Relaxed structures: Fm-3m Al(100) on I4/mmm Pt2Si(100)

6 cells of Al(100) on 2 of Pt2Si(100), with [001] along [010]; the film is strained by −0.2% and −1.0% in the plane and +0.8% along its normal. The learned potential PET-MAD placed the film on the substrate, for up to three pairs of terminations. DFT then relaxed up to 6 Å on each side of the interface, with the rest of the substrate held and the rest of the film rigid, and the same atoms of each slab alone.

The interface (Al36Pt24Si12), relaxed in r2SCAN+rVV10:
72
Lattice="3.9379 0 0 0 11.9088 0 0 0 35.84" pbc="T T F"
Si 1.968 2.977 6.911
Si 1.968 8.932 6.911
Pt 3.936 1.571 6.983
Pt 3.936 4.379 6.988
Pt 3.936 7.525 6.983
Pt 3.936 10.334 6.988
Si 0 0.001 8.805
Si 0 5.956 8.805
Pt 1.968 1.473 8.926
Pt 1.968 4.484 8.928
Pt 1.968 7.427 8.926
Pt 1.968 10.438 8.928
Pt 0 1.482 10.866
Si 1.97 2.978 10.857
Pt 3.937 4.475 10.866
Pt 0 7.436 10.866
Si 1.97 8.933 10.857
Pt 3.937 10.429 10.866
Si 0.011 0.003 12.832
Pt 1.971 1.491 12.808
Si 3.927 5.958 12.834
Pt 1.967 7.446 12.808
Pt 1.95 4.448 12.853
Pt 1.987 10.402 12.853
Pt 0.024 1.606 14.727
Pt 3.915 7.563 14.727
Pt 3.895 4.48 14.802
Pt 0.043 10.437 14.802
Si 1.957 2.978 14.946
Si 1.982 8.933 14.946
Si 0.215 0.148 16.57
Si 3.719 6.103 16.567
Pt 1.778 4.715 16.915
Pt 2.157 10.666 16.916
Pt 3.225 2.297 17.335
Pt 0.705 8.252 17.338
Al 1.181 2.485 18.843
Al 2.75 8.439 18.845
Al 2.834 0.369 18.871
Al 3.153 4.361 18.93
Al 1.096 6.323 18.872
Al 0.777 10.316 18.928
Al 0.95 0.459 20.852
Al 1.073 4.374 20.933
Al 2.979 6.413 20.854
Al 2.856 10.329 20.932
Al 3.001 2.418 20.978
Al 0.927 8.373 20.978
Al 2.934 0.431 22.938
Al 0.994 6.386 22.938
Al 1.013 2.418 22.974
Al 2.988 4.416 22.953
Al 2.914 8.373 22.974
Al 0.939 10.371 22.952
Al 0.979 0.434 24.956
Al 2.948 2.419 24.956
Al 0.979 4.404 24.956
Al 2.948 6.388 24.956
Al 0.979 8.373 24.956
Al 2.948 10.358 24.956
Al 2.948 0.433 26.979
Al 0.979 2.418 26.979
Al 2.948 4.403 26.979
Al 0.979 6.388 26.979
Al 2.948 8.372 26.979
Al 0.979 10.357 26.979
Al 0.98 0.432 29.018
Al 2.949 2.417 29.018
Al 0.98 4.402 29.018
Al 2.949 6.387 29.018
Al 0.98 8.371 29.018
Al 2.949 10.356 29.018

The strained slab of Fm-3m Al(100) alone (Al36), relaxed in r2SCAN+rVV10:
36
Lattice="3.9379 0 0 0 11.9088 0 0 0 24" pbc="T T F"
Al 2.939 0.452 6.933
Al 0.97 2.437 6.933
Al 2.939 4.422 6.933
Al 0.97 6.406 6.933
Al 2.939 8.391 6.933
Al 0.97 10.376 6.933
Al 0.97 0.452 8.97
Al 2.939 2.437 8.97
Al 0.97 4.422 8.97
Al 2.939 6.406 8.97
Al 0.97 8.391 8.97
Al 2.939 10.376 8.97
Al 2.938 0.452 11.009
Al 0.969 2.437 11.009
Al 2.938 4.422 11.009
Al 0.969 6.406 11.009
Al 2.938 8.391 11.009
Al 0.969 10.376 11.009
Al 0.969 0.452 13.014
Al 2.938 2.437 13.014
Al 0.969 4.421 13.014
Al 2.938 6.406 13.014
Al 0.969 8.391 13.014
Al 2.938 10.376 13.014
Al 2.938 0.451 15.037
Al 0.969 2.436 15.037
Al 2.938 4.421 15.037
Al 0.969 6.405 15.037
Al 2.938 8.39 15.037
Al 0.969 10.375 15.037
Al 0.97 0.45 17.075
Al 2.939 2.435 17.075
Al 0.97 4.42 17.075
Al 2.939 6.404 17.075
Al 0.97 8.389 17.075
Al 2.939 10.374 17.075
